Relaxed structures from a DFT study of the reaction O-WF5* + NH3 → O-WF4(NH2)* + HF (co-reactant's ligand exchange; following O-H* + WF6 → O-WF5* + HF; the grafted W is bonded to one O of the surface) on α-cristobalite SiO2(101) with 4.9 single silanols per nm²

They can include metastable forms and reference structures, such as a clean host or a free molecule. Learned potentials proposed many of the starting structures, and made any amorphous part.

A slab (F5H18NO64Si32W), relaxed in r2SCAN+rVV10 with the first 40 atoms held:
121
Lattice="12.8567 0 0 -2.0524 12.6918 0 0 0 25" pbc="T T F"
H 7.08 2.814 6
H 3.353 5.987 6
H -0.375 9.16 6
H 8.755 12.333 6
H 1.73 0.184 6.474
H 10.859 3.357 6.474
H 7.132 6.53 6.474
H 3.405 9.703 6.474
O 5.86 1.102 7.332
O 2.133 4.275 7.332
O 11.262 7.448 7.332
O 7.535 10.621 7.332
Si 6.589 2.542 7.355
Si 2.862 5.715 7.355
Si -0.866 8.888 7.355
Si 8.264 12.061 7.355
Si 2.254 0.294 7.843
O 9.266 0.518 7.774
Si 11.383 3.467 7.843
O 5.539 3.691 7.774
Si 7.656 6.64 7.843
O 1.812 6.864 7.774
Si 3.929 9.813 7.843
O 10.942 10.037 7.774
O 0 2.816 7.898
O 9.129 5.989 7.898
O 5.402 9.162 7.898
O 1.675 12.335 7.898
Si 5.232 0.017 8.345
O 2.383 1.84 8.29
Si 1.505 3.19 8.345
O 11.512 5.013 8.29
Si 10.634 6.363 8.345
O 7.785 8.186 8.29
Si 6.907 9.536 8.345
O 4.058 11.358 8.29
O 7.806 2.577 8.414
O 4.078 5.75 8.414
O 0.351 8.923 8.414
O 9.48 12.096 8.414
Si 10.779 11.238 8.848
Si 9.109 1.722 8.85
O 10.409 2.677 8.864
Si 5.378 4.892 8.854
O 6.679 5.849 8.864
Si 1.645 8.066 8.85
O 2.954 9.015 8.867
O -0.774 12.191 8.865
O 5.246 0.634 9.837
O 1.549 3.835 9.821
O 10.662 7.015 9.819
O 6.929 10.144 9.843
O 1.4 7.503 10.344
O 10.561 10.655 10.336
O 8.944 1.153 10.354
O 5.196 4.313 10.351
O 0.169 2.105 11.217
O 9.244 5.312 11.207
Si 4.62 0.366 11.299
Si 0.908 3.544 11.268
Si 10.018 6.733 11.265
O 5.504 8.489 11.308
Si 6.31 9.891 11.309
O 1.819 11.623 11.289
O -0.146 4.712 11.623
O 8.988 7.916 11.644
O 3.598 1.555 11.674
O 5.303 11.109 11.662
Si -1.749 10.824 11.849
Si 9.474 1.365 11.871
Si 5.7 4.499 11.881
Si 1.929 7.635 11.865
O 3.404 6.993 11.97
O -0.284 10.164 11.986
O 10.94 0.737 12.094
O 7.18 3.893 12.086
O 9.577 2.924 12.269
O 5.803 6.061 12.282
O 2.073 9.179 12.34
O -1.599 12.38 12.252
O 5.82 0.411 12.39
Si 12.494 1.076 12.357
O 2.072 3.574 12.389
Si 8.717 4.288 12.354
O 11.19 6.735 12.376
Si 4.916 7.403 12.363
O 7.482 9.909 12.424
Si 1.234 10.565 12.374
Si 5.111 12.292 12.739
O 8.434 0.578 12.83
Si 3.386 2.719 12.785
O 4.674 3.694 12.834
Si -0.37 5.85 12.756
O 0.92 6.825 12.835
Si 8.813 9.052 12.786
O 10.074 10.062 12.828
O -0.149 1.76 13.82
O 8.898 5.003 13.807
O 1.365 11.314 13.801
O 5.032 7.984 13.872
H 0.743 1.695 14.19
O 3.022 2.084 14.235
H 9.789 4.975 14.182
O -0.738 5.153 14.178
H 4.308 8.511 14.247
O 4.905 11.616 14.211
H 8.562 7.427 14.295
O 8.617 8.388 14.252
H -0.363 4.285 14.361
H 3.606 1.424 14.621
H 1.559 10.854 14.623
H 6.043 9.243 15.053
F 3.718 9.727 15.357
H 7.036 10.413 15.666
N 6.158 9.924 15.807
F 6.138 0.545 15.948
W 4.465 11.402 15.995
F 2.605 11.526 16.286
H 6.23 9.415 16.683
F 6.017 12.191 16.695
F 4.44 10.611 17.685

A slab (F5H18NO64Si32W), relaxed in r2SCAN+rVV10 with the first 40 atoms held:
121
Lattice="12.8567 0 0 -2.0524 12.6918 0 0 0 25" pbc="T T F"
H 7.08 2.814 6
H 3.353 5.987 6
H -0.375 9.16 6
H 8.755 12.333 6
H 1.73 0.184 6.474
H 10.859 3.357 6.474
H 7.132 6.53 6.474
H 3.405 9.703 6.474
O 5.86 1.102 7.332
O 2.133 4.275 7.332
O 11.262 7.448 7.332
O 7.535 10.621 7.332
Si 6.589 2.542 7.355
Si 2.862 5.715 7.355
Si -0.866 8.888 7.355
Si 8.264 12.061 7.355
Si 2.254 0.294 7.843
O 9.266 0.518 7.774
Si 11.383 3.467 7.843
O 5.539 3.691 7.774
Si 7.656 6.64 7.843
O 1.812 6.864 7.774
Si 3.929 9.813 7.843
O 10.942 10.037 7.774
O 0 2.816 7.898
O 9.129 5.989 7.898
O 5.402 9.162 7.898
O 1.675 12.335 7.898
Si 5.232 0.017 8.345
O 2.383 1.84 8.29
Si 1.505 3.19 8.345
O 11.512 5.013 8.29
Si 10.634 6.363 8.345
O 7.785 8.186 8.29
Si 6.907 9.536 8.345
O 4.058 11.358 8.29
O 7.806 2.577 8.414
O 4.078 5.75 8.414
O 0.351 8.923 8.414
O 9.48 12.096 8.414
Si 9.109 1.722 8.847
Si 10.772 11.236 8.85
O 10.409 2.677 8.863
Si 5.379 4.893 8.853
O 6.679 5.85 8.863
Si 1.649 8.065 8.854
O 2.952 9.021 8.865
O -0.772 12.183 8.867
O 5.244 0.619 9.844
O 1.551 3.818 9.831
O 10.679 7.019 9.814
O 6.909 10.174 9.829
O 8.941 1.15 10.347
O 10.498 10.66 10.331
O 5.204 4.319 10.353
O 1.461 7.486 10.351
O 0.18 2.095 11.243
O 9.236 5.329 11.192
Si 4.619 0.401 11.313
Si 0.917 3.536 11.285
Si 10.018 6.744 11.254
O 5.491 8.526 11.296
Si 6.292 9.932 11.296
O 1.79 11.676 11.374
O -0.133 4.714 11.631
O 8.989 7.933 11.607
O 3.621 1.616 11.658
O 5.288 11.142 11.676
Si 11.063 10.798 11.84
Si 9.478 1.377 11.859
Si 5.716 4.528 11.877
Si 1.943 7.662 11.887
O -0.328 10.125 11.884
O 10.935 0.733 12.077
O 7.19 3.911 12.094
O 3.424 7.058 12.105
O 9.598 2.94 12.235
Si 8.733 4.299 12.344
O 5.826 6.095 12.255
O 2.045 9.22 12.31
O -1.62 12.349 12.262
O 5.811 0.44 12.411
Si 12.488 1.055 12.367
O 2.071 3.572 12.419
O 11.183 6.736 12.374
Si 4.96 7.449 12.388
O 7.477 9.945 12.39
Si 1.146 10.566 12.364
O 8.423 0.626 12.822
Si 3.413 2.753 12.8
O 4.683 3.751 12.844
Si -0.367 5.861 12.753
O 0.913 6.848 12.832
Si 8.77 9.049 12.764
O 10.063 10.018 12.842
Si 5.112 12.326 12.755
O -0.171 1.728 13.835
O 8.94 5.003 13.799
O 5.095 8.085 13.886
O 1.054 11.091 13.889
O 3.118 2.084 14.248
H 9.826 4.93 14.179
O -0.732 5.172 14.181
H 5.992 8.192 14.234
O 8.399 8.325 14.169
O 4.944 11.687 14.244
H 1.612 11.8 14.249
H 0.685 1.595 14.261
H 8.724 7.429 14.313
H -0.335 4.318 14.38
H 3.824 1.639 14.732
H 3.878 9.365 14.941
H 2.427 10.175 15.018
F 2.784 12.465 15.267
N 3.304 9.995 15.508
W 4.497 11.831 16.04
F 6.26 12.369 16.309
H 3.1 9.52 16.382
F 6.417 0.949 16.468
F 5.37 10.284 16.661
F 3.496 11.594 17.593

A slab (F5H18NO64Si32W), relaxed in r2SCAN+rVV10 with the first 40 atoms held:
121
Lattice="12.8567 0 0 -2.0524 12.6918 0 0 0 25" pbc="T T F"
H 7.08 2.814 6
H 3.353 5.987 6
H -0.375 9.16 6
H 8.755 12.333 6
H 1.73 0.184 6.474
H 10.859 3.357 6.474
H 7.132 6.53 6.474
H 3.405 9.703 6.474
O 5.86 1.102 7.332
O 2.133 4.275 7.332
O 11.262 7.448 7.332
O 7.535 10.621 7.332
Si 6.589 2.542 7.355
Si 2.862 5.715 7.355
Si -0.866 8.888 7.355
Si 8.264 12.061 7.355
Si 2.254 0.294 7.843
O 9.266 0.518 7.774
Si 11.383 3.467 7.843
O 5.539 3.691 7.774
Si 7.656 6.64 7.843
O 1.812 6.864 7.774
Si 3.929 9.813 7.843
O 10.942 10.037 7.774
O 0 2.816 7.898
O 9.129 5.989 7.898
O 5.402 9.162 7.898
O 1.675 12.335 7.898
Si 5.232 0.017 8.345
O 2.383 1.84 8.29
Si 1.505 3.19 8.345
O 11.512 5.013 8.29
Si 10.634 6.363 8.345
O 7.785 8.186 8.29
Si 6.907 9.536 8.345
O 4.058 11.358 8.29
O 7.806 2.577 8.414
O 4.078 5.75 8.414
O 0.351 8.923 8.414
O 9.48 12.096 8.414
Si 9.11 1.721 8.842
Si 10.777 11.238 8.848
O 10.407 2.679 8.865
Si 5.376 4.89 8.855
O 6.679 5.847 8.865
Si 1.648 8.066 8.855
O 2.955 9.018 8.864
O -0.773 12.189 8.864
O 5.245 0.646 9.831
O 1.556 3.859 9.808
O 10.651 6.998 9.827
O 6.912 10.155 9.84
O 8.954 1.122 10.335
O 10.547 10.664 10.335
O 5.194 4.3 10.351
O 1.446 7.507 10.357
O 0.211 2.126 11.209
Si 4.655 0.383 11.308
Si 0.931 3.574 11.26
O 9.225 5.375 11.311
Si 10.034 6.778 11.3
Si 6.346 9.9 11.327
O 5.551 8.493 11.355
O 1.921 11.616 11.35
O -0.128 4.731 11.626
O 3.607 1.545 11.693
O 9.04 7.991 11.661
O 5.326 11.105 11.718
Si 9.533 1.371 11.824
Si -1.704 10.837 11.827
Si 5.722 4.468 11.874
Si 1.974 7.644 11.881
O -0.235 10.179 11.878
O 10.991 0.736 12.048
O 3.453 7.01 12.013
O 7.194 3.83 12.063
O 9.629 2.936 12.181
O -1.538 12.397 12.217
Si 12.543 1.081 12.337
O 5.837 6.027 12.277
O 5.895 0.495 12.357
O 2.117 3.62 12.358
Si 8.722 4.263 12.371
O 11.23 6.765 12.384
Si 4.976 7.385 12.395
O 2.114 9.187 12.356
O 7.538 9.964 12.406
Si 1.248 10.558 12.391
Si 5.162 12.339 12.727
O 8.493 0.622 12.824
Si 3.388 2.723 12.789
Si -0.339 5.869 12.766
O 0.961 6.829 12.841
Si 8.865 9.122 12.817
O 10.156 10.09 12.849
O 4.719 3.652 12.854
O -0.126 1.761 13.803
O 8.807 4.784 13.902
O 5.176 7.906 13.922
O 1.17 11.213 13.857
H 0.758 1.695 14.191
O 2.985 2.118 14.235
H 9.666 5.069 14.238
O -0.696 5.168 14.186
H -0.359 4.28 14.343
O 8.706 8.483 14.288
H 4.588 8.575 14.281
O 4.92 11.79 14.253
H 6.325 2.024 14.549
H 7.848 8.121 14.529
H 3.528 1.425 14.636
H 1.824 11.051 14.55
H 7.92 1.699 14.849
N 6.982 1.665 15.238
F 4.881 0.42 15.351
F 3.141 10.86 15.796
H 6.952 2.279 16.047
W 4.437 12.256 15.982
F 6.266 12.612 16.247
F 4.966 10.932 17.168
F 6.087 0.588 17.478

A slab (F5H18NO64Si32W), relaxed in r2SCAN+rVV10 with the first 40 atoms held:
121
Lattice="12.8567 0 0 -2.0524 12.6918 0 0 0 25" pbc="T T F"
H 7.08 2.814 6
H 3.353 5.987 6
H -0.375 9.16 6
H 8.755 12.333 6
H 1.73 0.184 6.474
H 10.859 3.357 6.474
H 7.132 6.53 6.474
H 3.405 9.703 6.474
O 5.86 1.102 7.332
O 2.133 4.275 7.332
O 11.262 7.448 7.332
O 7.535 10.621 7.332
Si 6.589 2.542 7.355
Si 2.862 5.715 7.355
Si -0.866 8.888 7.355
Si 8.264 12.061 7.355
Si 2.254 0.294 7.843
O 9.266 0.518 7.774
Si 11.383 3.467 7.843
O 5.539 3.691 7.774
Si 7.656 6.64 7.843
O 1.812 6.864 7.774
Si 3.929 9.813 7.843
O 10.942 10.037 7.774
O 0 2.816 7.898
O 9.129 5.989 7.898
O 5.402 9.162 7.898
O 1.675 12.335 7.898
Si 5.232 0.017 8.345
O 2.383 1.84 8.29
Si 1.505 3.19 8.345
O 11.512 5.013 8.29
Si 10.634 6.363 8.345
O 7.785 8.186 8.29
Si 6.907 9.536 8.345
O 4.058 11.358 8.29
O 7.806 2.577 8.414
O 4.078 5.75 8.414
O 0.351 8.923 8.414
O 9.48 12.096 8.414
Si 9.11 1.722 8.846
Si 5.378 4.89 8.85
Si 10.773 11.236 8.849
O 10.408 2.679 8.863
O 6.677 5.85 8.864
Si 1.652 8.066 8.859
O 2.954 9.022 8.863
O -0.774 12.185 8.867
O 5.24 0.635 9.837
O 1.542 3.83 9.825
O 10.674 7.015 9.817
O 6.902 10.18 9.828
O 8.951 1.147 10.347
O 5.198 4.283 10.335
O 10.493 10.655 10.327
O 1.496 7.504 10.369
O 0.16 2.121 11.246
O 9.215 5.339 11.199
Si 4.593 0.393 11.296
Si 0.904 3.559 11.278
Si 10.009 6.748 11.256
O 5.483 8.528 11.287
Si 6.28 9.936 11.292
O 1.784 11.66 11.301
O -0.14 4.745 11.62
O 8.983 7.943 11.605
O 3.589 1.602 11.655
O 5.275 11.138 11.692
Si 11.069 10.812 11.831
Si 9.479 1.384 11.86
Si 5.701 4.494 11.859
Si 1.951 7.695 11.916
O -0.323 10.151 11.88
O 10.933 0.747 12.112
O 7.179 3.891 12.092
O 9.594 2.948 12.228
O 5.816 6.07 12.192
O 3.429 7.096 12.187
O -1.626 12.365 12.236
Si 8.717 4.298 12.343
O 2.046 9.249 12.341
O 5.79 0.443 12.394
Si 12.492 1.072 12.373
O 2.065 3.603 12.401
O 11.167 6.746 12.384
Si 4.987 7.436 12.382
O 7.469 9.956 12.385
Si 1.152 10.6 12.366
Si 8.77 9.071 12.746
Si 5.093 12.347 12.739
O 8.413 0.632 12.817
Si 3.382 2.744 12.793
O 4.668 3.728 12.832
Si -0.371 5.882 12.752
O 0.903 6.873 12.836
O 10.064 10.032 12.839
O -0.133 1.727 13.843
O 8.924 4.993 13.803
O 1.063 11.284 13.815
O 5.306 8.024 13.878
H 6.258 8.034 14.078
H 0.758 1.644 14.21
O 3.039 2.101 14.236
H 9.812 4.913 14.176
O -0.735 5.186 14.178
O 8.373 8.348 14.159
H 8.778 7.491 14.339
O 4.902 11.75 14.259
H -0.301 4.355 14.396
H 1.686 11.069 14.527
H 3.645 1.47 14.648
H 4.875 9.243 15.363
F 4.843 0.216 15.525
F 2.927 10.62 15.635
W 4.343 11.906 16.006
F 6.859 1.006 16.22
N 5.046 9.781 16.218
H 6.034 9.75 16.445
F 6.13 11.882 16.629
H 4.516 9.347 16.967
F 3.803 11.694 17.77

A slab (F4H17NO64Si32W), relaxed in r2SCAN+rVV10 with the first 40 atoms held:
119
Lattice="12.8567 0 0 -2.0524 12.6918 0 0 0 25" pbc="T T F"
H 7.08 2.814 6
H 3.353 5.987 6
H -0.375 9.16 6
H 8.755 12.333 6
H 1.73 0.184 6.474
H 10.859 3.357 6.474
H 7.132 6.53 6.474
H 3.405 9.703 6.474
O 5.86 1.102 7.332
O 2.133 4.275 7.332
O 11.262 7.448 7.332
O 7.535 10.621 7.332
Si 6.589 2.542 7.355
Si 2.862 5.715 7.355
Si -0.866 8.888 7.355
Si 8.264 12.061 7.355
Si 2.254 0.294 7.843
O 9.266 0.518 7.774
Si 11.383 3.467 7.843
O 5.539 3.691 7.774
Si 7.656 6.64 7.843
O 1.812 6.864 7.774
Si 3.929 9.813 7.843
O 10.942 10.037 7.774
O 0 2.816 7.898
O 9.129 5.989 7.898
O 5.402 9.162 7.898
O 1.675 12.335 7.898
Si 5.232 0.017 8.345
O 2.383 1.84 8.29
Si 1.505 3.19 8.345
O 11.512 5.013 8.29
Si 10.634 6.363 8.345
O 7.785 8.186 8.29
Si 6.907 9.536 8.345
O 4.058 11.358 8.29
O 7.806 2.577 8.414
O 4.078 5.75 8.414
O 0.351 8.923 8.414
O 9.48 12.096 8.414
Si 9.11 1.723 8.846
Si 10.779 11.238 8.849
O 10.409 2.678 8.863
Si 5.377 4.891 8.855
O 6.679 5.848 8.863
Si 1.645 8.065 8.851
O 2.954 9.015 8.867
O -0.773 12.19 8.865
O 5.26 0.628 9.84
O 1.553 3.839 9.818
O 10.66 7.018 9.818
O 6.915 10.138 9.848
O 8.95 1.151 10.348
O 5.193 4.304 10.35
O 1.399 7.497 10.341
O 10.558 10.661 10.338
O 0.181 2.105 11.209
O 9.227 5.328 11.206
Si 4.626 0.355 11.297
Si 0.915 3.546 11.265
Si 10.016 6.74 11.266
O 5.506 8.483 11.338
Si 6.313 9.881 11.322
O 1.829 11.613 11.283
O -0.143 4.71 11.622
O 3.599 1.541 11.664
O 8.995 7.928 11.652
O 5.308 11.1 11.696
Si -1.743 10.83 11.849
Si 9.49 1.382 11.857
Si 5.697 4.486 11.881
Si 1.933 7.625 11.861
O 3.405 6.979 11.96
O -0.278 10.169 11.97
O 10.949 0.745 12.088
O 7.179 3.877 12.079
O 9.594 2.941 12.244
Si 8.712 4.293 12.347
O 5.802 6.045 12.283
O 2.08 9.171 12.326
O -1.589 12.386 12.254
O 5.818 0.398 12.404
Si 12.504 1.082 12.354
O 2.082 3.576 12.383
O 11.191 6.729 12.374
Si 4.911 7.387 12.385
O 7.493 9.921 12.426
Si 1.239 10.554 12.368
Si 5.131 12.312 12.734
O 8.439 0.61 12.817
Si 3.384 2.702 12.778
O 4.677 3.67 12.835
Si -0.368 5.846 12.756
O 0.92 6.822 12.833
Si 8.825 9.065 12.794
O 10.087 10.071 12.835
O -0.143 1.776 13.812
O 8.881 4.992 13.807
O 1.349 11.275 13.813
O 5.029 7.932 13.898
H 0.751 1.722 14.18
O 3.008 2.043 14.215
H 9.774 4.996 14.177
O -0.734 5.145 14.176
H -0.382 4.264 14.342
H 8.453 7.47 14.311
O 8.629 8.416 14.265
H 4.335 8.479 14.29
O 4.971 11.692 14.253
H 3.49 1.266 14.518
H 1.757 10.805 14.549
H 6.721 9.765 15.053
F 3.425 9.78 15.235
N 6.148 9.956 15.87
W 4.618 11.116 15.952
F 2.977 12.051 16.132
H 6.381 9.309 16.613
F 5.407 12.596 16.729
F 4.377 10.354 17.625

A slab (F4H17NO64Si32W), relaxed in r2SCAN+rVV10 with the first 40 atoms held:
119
Lattice="12.8567 0 0 -2.0524 12.6918 0 0 0 25" pbc="T T F"
H 7.08 2.814 6
H 3.353 5.987 6
H -0.375 9.16 6
H 8.755 12.333 6
H 1.73 0.184 6.474
H 10.859 3.357 6.474
H 7.132 6.53 6.474
H 3.405 9.703 6.474
O 5.86 1.102 7.332
O 2.133 4.275 7.332
O 11.262 7.448 7.332
O 7.535 10.621 7.332
Si 6.589 2.542 7.355
Si 2.862 5.715 7.355
Si -0.866 8.888 7.355
Si 8.264 12.061 7.355
Si 2.254 0.294 7.843
O 9.266 0.518 7.774
Si 11.383 3.467 7.843
O 5.539 3.691 7.774
Si 7.656 6.64 7.843
O 1.812 6.864 7.774
Si 3.929 9.813 7.843
O 10.942 10.037 7.774
O 0 2.816 7.898
O 9.129 5.989 7.898
O 5.402 9.162 7.898
O 1.675 12.335 7.898
Si 5.232 0.017 8.345
O 2.383 1.84 8.29
Si 1.505 3.19 8.345
O 11.512 5.013 8.29
Si 10.634 6.363 8.345
O 7.785 8.186 8.29
Si 6.907 9.536 8.345
O 4.058 11.358 8.29
O 7.806 2.577 8.414
O 4.078 5.75 8.414
O 0.351 8.923 8.414
O 9.48 12.096 8.414
Si 9.11 1.722 8.846
Si 10.773 11.235 8.849
O 10.409 2.678 8.864
Si 5.378 4.892 8.853
O 6.679 5.85 8.863
Si 1.648 8.065 8.855
O 2.953 9.02 8.865
O -0.773 12.184 8.867
O 5.236 0.609 9.85
O 1.554 3.833 9.822
O 10.683 7.017 9.815
O 6.908 10.179 9.83
O 8.949 1.148 10.347
O 5.207 4.308 10.349
O 10.498 10.653 10.327
O 1.455 7.491 10.353
O 0.22 2.084 11.23
O 9.248 5.32 11.19
Si 4.635 0.382 11.329
Si 0.929 3.538 11.276
Si 10.029 6.736 11.256
O 5.516 8.506 11.285
Si 6.31 9.915 11.301
O 1.84 11.644 11.413
O -0.14 4.696 11.632
O 8.998 7.92 11.616
O 3.628 1.586 11.691
O 5.3 11.112 11.718
Si 9.511 1.375 11.849
O -0.306 10.111 11.849
Si 11.088 10.785 11.827
Si 5.726 4.508 11.872
Si 1.95 7.652 11.887
O 10.969 0.736 12.06
O 7.203 3.894 12.082
O 3.434 7.04 12.069
O 9.617 2.936 12.232
O 5.838 6.075 12.248
O -1.595 12.337 12.244
Si 8.743 4.29 12.339
O 2.057 9.199 12.339
O 5.853 0.447 12.404
Si 12.525 1.046 12.353
O 2.094 3.594 12.395
O 11.195 6.727 12.376
Si 4.967 7.427 12.366
O 7.499 9.935 12.39
Si 1.152 10.544 12.395
O 8.473 0.608 12.823
Si 3.412 2.75 12.804
O 4.699 3.729 12.844
Si -0.359 5.847 12.754
O 0.93 6.82 12.829
Si 8.795 9.043 12.767
O 10.089 10.009 12.838
Si 5.147 12.334 12.752
O -0.133 1.717 13.822
O 8.945 4.988 13.797
O 5.088 8.064 13.863
O 0.954 11.089 13.893
H 0.742 1.622 14.222
H 9.835 4.922 14.172
O -0.728 5.161 14.183
H 5.979 8.156 14.226
O 8.429 8.332 14.181
O 3.068 2.125 14.258
H 8.757 7.438 14.329
O 4.98 11.753 14.287
H -0.325 4.311 14.387
H 1.606 11.635 14.353
H 3.715 1.563 14.703
H 3.832 9.381 14.836
F 2.707 12.664 15.21
N 3.549 9.97 15.62
W 4.236 11.732 15.967
H 2.905 9.487 16.233
F 6.768 0.779 16.492
F 5.8 11.2 16.79
F 3.212 11.586 17.506

A slab (F4H17NO64Si32W), relaxed in r2SCAN+rVV10 with the first 40 atoms held:
119
Lattice="12.8567 0 0 -2.0524 12.6918 0 0 0 25" pbc="T T F"
H 7.08 2.814 6
H 3.353 5.987 6
H -0.375 9.16 6
H 8.755 12.333 6
H 1.73 0.184 6.474
H 10.859 3.357 6.474
H 7.132 6.53 6.474
H 3.405 9.703 6.474
O 5.86 1.102 7.332
O 2.133 4.275 7.332
O 11.262 7.448 7.332
O 7.535 10.621 7.332
Si 6.589 2.542 7.355
Si 2.862 5.715 7.355
Si -0.866 8.888 7.355
Si 8.264 12.061 7.355
Si 2.254 0.294 7.843
O 9.266 0.518 7.774
Si 11.383 3.467 7.843
O 5.539 3.691 7.774
Si 7.656 6.64 7.843
O 1.812 6.864 7.774
Si 3.929 9.813 7.843
O 10.942 10.037 7.774
O 0 2.816 7.898
O 9.129 5.989 7.898
O 5.402 9.162 7.898
O 1.675 12.335 7.898
Si 5.232 0.017 8.345
O 2.383 1.84 8.29
Si 1.505 3.19 8.345
O 11.512 5.013 8.29
Si 10.634 6.363 8.345
O 7.785 8.186 8.29
Si 6.907 9.536 8.345
O 4.058 11.358 8.29
O 7.806 2.577 8.414
O 4.078 5.75 8.414
O 0.351 8.923 8.414
O 9.48 12.096 8.414
Si 9.109 1.722 8.847
Si 10.776 11.236 8.85
O 10.408 2.677 8.865
Si 5.378 4.892 8.855
O 6.679 5.849 8.862
Si 1.649 8.065 8.855
O 2.953 9.019 8.864
O -0.775 12.189 8.865
O 5.238 0.647 9.83
O 1.541 3.831 9.824
O 10.668 7.016 9.817
O 6.917 10.167 9.832
O 10.535 10.656 10.335
O 8.943 1.146 10.352
O 5.209 4.309 10.352
O 1.448 7.498 10.354
O 0.141 2.137 11.247
O 9.213 5.353 11.217
Si 4.588 0.407 11.287
Si 0.895 3.571 11.275
Si 10.004 6.766 11.258
O 5.5 8.523 11.313
Si 6.297 9.925 11.299
O 1.777 11.674 11.294
O 3.586 1.615 11.648
O -0.147 4.758 11.613
O 8.987 7.966 11.607
O 5.292 11.15 11.65
Si 11.087 10.828 11.847
Si 9.472 1.388 11.862
Si 5.697 4.523 11.884
Si 1.947 7.676 11.886
O -0.304 10.175 11.961
O 10.925 0.752 12.124
O 7.174 3.911 12.125
O 3.419 7.049 12.07
O 9.579 2.95 12.234
O -1.619 12.388 12.237
O 5.812 6.088 12.254
O 2.066 9.232 12.307
O 5.8 0.458 12.37
Si 12.486 1.086 12.374
O 2.053 3.607 12.402
Si 8.716 4.312 12.359
O 11.167 6.764 12.382
Si 4.947 7.446 12.403
O 7.476 9.969 12.4
Si 1.202 10.597 12.371
Si -0.375 5.896 12.746
Si 5.089 12.341 12.703
O 8.412 0.631 12.84
Si 3.375 2.755 12.788
O 4.66 3.735 12.839
O 0.906 6.876 12.834
Si 8.781 9.082 12.766
O 10.065 10.062 12.841
O -0.149 1.738 13.849
O 8.947 4.983 13.826
O 1.276 11.311 13.814
O 5.037 8.061 13.894
H 9.862 4.972 14.144
H 0.75 1.68 14.204
O 3.027 2.095 14.225
O -0.751 5.192 14.167
O 8.446 8.37 14.185
O 4.877 11.698 14.207
H 8.755 7.468 14.323
H 5.902 8.213 14.289
H -0.304 4.37 14.39
H 3.647 1.473 14.627
H 1.667 10.889 14.589
H 8.517 0.709 15.342
F 5.129 0.458 15.483
F 2.891 10.708 15.964
W 4.398 11.883 15.967
N 7.905 0.454 16.107
F 5.323 10.367 16.49
H 8.115 0.968 16.952
F 4.12 12.37 17.734

A slab (F4H17NO64Si32W), relaxed in r2SCAN+rVV10 with the first 40 atoms held:
119
Lattice="12.8567 0 0 -2.0524 12.6918 0 0 0 25" pbc="T T F"
H 7.08 2.814 6
H 3.353 5.987 6
H -0.375 9.16 6
H 8.755 12.333 6
H 1.73 0.184 6.474
H 10.859 3.357 6.474
H 7.132 6.53 6.474
H 3.405 9.703 6.474
O 5.86 1.102 7.332
O 2.133 4.275 7.332
O 11.262 7.448 7.332
O 7.535 10.621 7.332
Si 6.589 2.542 7.355
Si 2.862 5.715 7.355
Si -0.866 8.888 7.355
Si 8.264 12.061 7.355
Si 2.254 0.294 7.843
O 9.266 0.518 7.774
Si 11.383 3.467 7.843
O 5.539 3.691 7.774
Si 7.656 6.64 7.843
O 1.812 6.864 7.774
Si 3.929 9.813 7.843
O 10.942 10.037 7.774
O 0 2.816 7.898
O 9.129 5.989 7.898
O 5.402 9.162 7.898
O 1.675 12.335 7.898
Si 5.232 0.017 8.345
O 2.383 1.84 8.29
Si 1.505 3.19 8.345
O 11.512 5.013 8.29
Si 10.634 6.363 8.345
O 7.785 8.186 8.29
Si 6.907 9.536 8.345
O 4.058 11.358 8.29
O 7.806 2.577 8.414
O 4.078 5.75 8.414
O 0.351 8.923 8.414
O 9.48 12.096 8.414
Si 9.11 1.723 8.846
Si 1.645 8.065 8.85
Si 10.778 11.237 8.848
O 10.409 2.678 8.864
Si 5.377 4.891 8.855
O 6.679 5.848 8.864
O 2.954 9.015 8.866
O -0.773 12.19 8.865
O 5.26 0.628 9.841
O 1.55 3.838 9.82
O 10.66 7.019 9.818
O 6.918 10.14 9.846
O 8.95 1.15 10.347
O 5.194 4.305 10.35
O 1.401 7.494 10.339
O 10.556 10.655 10.335
O 0.188 2.104 11.221
O 9.242 5.322 11.207
Si 4.632 0.354 11.301
Si 0.921 3.546 11.272
Si 10.023 6.738 11.268
O 5.52 8.48 11.338
Si 6.321 9.881 11.321
O 1.835 11.613 11.288
O -0.134 4.709 11.637
O 3.607 1.541 11.673
O 8.996 7.92 11.659
O 5.312 11.095 11.698
Si -1.734 10.821 11.842
Si 9.498 1.376 11.854
Si 5.708 4.485 11.878
O 3.416 6.977 11.95
Si 1.944 7.625 11.856
O -0.27 10.159 11.954
O 10.957 0.735 12.077
O 7.19 3.874 12.068
O 9.604 2.934 12.245
O -1.579 12.377 12.244
Si 8.722 4.286 12.344
O 5.813 6.043 12.283
O 2.094 9.171 12.319
O 5.826 0.397 12.405
Si 12.511 1.07 12.355
O 2.093 3.577 12.385
O 11.201 6.734 12.372
Si 4.92 7.383 12.381
O 7.505 9.924 12.422
Si 1.244 10.548 12.365
Si 5.139 12.309 12.734
O 8.449 0.604 12.817
Si 3.396 2.706 12.784
O 4.691 3.67 12.837
Si -0.359 5.855 12.761
O 0.934 6.825 12.833
Si 8.832 9.064 12.795
O 10.099 10.062 12.833
O -0.144 1.743 13.822
O 8.885 4.983 13.807
O 1.335 11.254 13.818
O 5.03 7.927 13.897
H 0.744 1.678 14.198
O 3.022 2.059 14.227
H 9.774 4.975 14.185
O -0.733 5.177 14.191
H 8.468 7.474 14.319
O 8.627 8.422 14.269
H 4.337 8.479 14.282
O 4.98 11.692 14.254
H -0.319 4.337 14.413
H 1.766 10.79 14.544
H 3.536 1.318 14.562
H 6.728 9.756 15.057
F 3.425 9.786 15.231
N 6.149 9.948 15.87
W 4.624 11.114 15.952
F 2.988 12.061 16.129
H 6.376 9.302 16.615
F 5.418 12.589 16.734
F 4.374 10.35 17.622
